Relaxed structures from a DFT study of a free-standing (100) film of 6 cation layers cut from non-polar orthorhombic (Pbcn) HfO2; indexed on a 4.9 × 5.7 × 5.2 Å cell, at +1.5% biaxial strain, bare

They can include metastable forms, forms that only their symmetry keeps from distorting, and reference structures, such as a clean host or a free molecule. Many lattices were held, and may come from another functional. Learned potentials proposed many of the starting structures, and made any amorphous part.

A bulk crystal (HfO2), relaxed in r2SCAN+rVV10 with the lattice of the film's plane held:
{"group": "Pbcn", "cell": {"a": 4.815, "b": 5.794, "c": 5.283}, "sites": [["Hf", "4c", 0, 0.1719, 0.25], ["O", "8d", 0.2261, 0.1095, 0.9211]]}

A film (12 Hf and 24 O atoms), relaxed in r2SCAN+rVV10:
36
Lattice="5.2825 0 0 0 5.7939 0 0 0 28.1" pbc="T T F"
O 0.451 0.508 6.98
O 3.093 5.259 6.98
Hf 4.16 0.759 8.052
Hf 1.519 5.01 8.052
O 2.289 0.63 9.205
O 4.931 5.14 9.206
O 4.903 2.281 9.301
O 2.262 3.489 9.302
Hf 1.318 1.938 10.444
Hf 3.959 3.833 10.444
O 3.075 2.245 11.535
O 0.434 3.526 11.535
O 0.44 0.641 11.765
O 3.081 5.131 11.765
Hf 3.98 0.969 12.849
Hf 1.339 4.803 12.849
O 2.238 0.627 13.938
O 4.879 5.145 13.938
O 4.879 2.248 14.163
O 2.238 3.524 14.163
Hf 1.339 1.906 15.251
Hf 3.981 3.866 15.252
O 3.081 2.234 16.336
O 0.44 3.538 16.335
O 0.435 0.63 16.566
O 3.076 5.143 16.566
Hf 3.96 0.937 17.656
Hf 1.318 4.835 17.656
O 2.263 0.592 18.799
O 4.904 5.179 18.799
O 4.932 2.244 18.894
O 2.29 3.528 18.895
Hf 1.519 2.114 20.048
Hf 4.16 3.657 20.049
O 3.094 2.363 21.12
O 0.452 3.407 21.12
